Relaxed crystal structures

TmNi4In (F-43m), relaxed in r2SCAN:
{"group": "F-43m", "cell": {"a": 6.933}, "sites": [["Tm", "4a", 0, 0, 0], ["In", "4c", 0.25, 0.25, 0.25], ["Ni", "16e", 0.6241, 0.6241, 0.6241]]}

Ni2Ga (C2/m), relaxed in r2SCAN:
{"group": "C2/m", "cell": {"a": 7.619, "b": 3.667, "c": 5.003, "beta": 102.84}, "sites": [["Ni", "2a", 0, 0, 0], ["Ni", "2c", 0, 0, 0.5], ["Ni", "4i", 0.6716, 0, 0.8208], ["Ga", "4i", 0.6556, 0, 0.3058]]}

NiPtGa (C2/m), relaxed in r2SCAN:
{"group": "C2/m", "cell": {"a": 8.224, "b": 3.772, "c": 5.265, "beta": 103.25}, "sites": [["Ni", "2a", 0, 0, 0], ["Ni", "2c", 0, 0, 0.5], ["Pt", "4i", 0.6751, 0, 0.8037], ["Ga", "4i", 0.6445, 0, 0.3043]]}

Ni2Ga (P2/m), relaxed in r2SCAN:
{"group": "P2/m", "cell": {"a": 4.176, "b": 2.679, "c": 6.149, "beta": 96.74}, "sites": [["Ni", "1a", 0, 0, 0], ["Ni", "1e", 0.5, 0.5, 0], ["Ni", "2n", 0.2045, 0.5, 0.3424], ["Ga", "2m", 0.6993, 0, 0.3183]]}

Ni2RuZnGa2 (Amm2), relaxed in r2SCAN:
{"group": "Amm2", "cell": {"a": 3.091, "b": 3.987, "c": 12.083}, "sites": [["Ru", "2a", 0, 0, 0], ["Ni", "2a", 0, 0, 0.323], ["Ni", "2a", 0, 0, 0.666], ["Ga", "2b", 0.5, 0, 0.4907], ["Ga", "2b", 0.5, 0, 0.1669], ["Zn", "2b", 0.5, 0, 0.8262]]}

Ni2RuZnGa2 (P4/mmm), relaxed in r2SCAN:
{"group": "P4/mmm", "cell": {"a": 2.973, "c": 8.399}, "sites": [["Ru", "1a", 0, 0, 0], ["Ga", "2h", 0.5, 0.5, 0.1754], ["Ni", "2g", 0, 0, 0.3385], ["Zn", "1d", 0.5, 0.5, 0.5]]}

Ni2RuZnGa2 (Cmmm), relaxed in r2SCAN:
{"group": "Cmmm", "cell": {"a": 3.994, "b": 11.889, "c": 3.147}, "sites": [["Ru", "2a", 0, 0, 0], ["Ni", "4i", 0, 0.3255, 0], ["Zn", "2c", 0.5, 0, 0.5], ["Ga", "4j", 0, 0.1663, 0.5]]}

Ni2RuZnGa2 (P-3m1), relaxed in r2SCAN:
{"group": "P-3m1", "cell": {"a": 4.105, "c": 5.098}, "sites": [["Zn", "1a", 0, 0, 0], ["Ru", "1b", 0, 0, 0.5], ["Ga", "2d", "1/3", "2/3", 0.3138], ["Ni", "2d", "1/3", "2/3", 0.8205]]}

Ni2RuZnGa2 (Pmma), relaxed in r2SCAN:
{"group": "Pmma", "cell": {"a": 3.997, "b": 3.084, "c": 12.082}, "sites": [["Ru", "2e", 0.25, 0, 0.0963], ["Ni", "2e", 0.25, 0, 0.4168], ["Ni", "2e", 0.25, 0, 0.7391], ["Ga", "2f", 0.25, 0.5, 0.9156], ["Ga", "2f", 0.25, 0.5, 0.262], ["Zn", "2f", 0.25, 0.5, 0.5768]]}
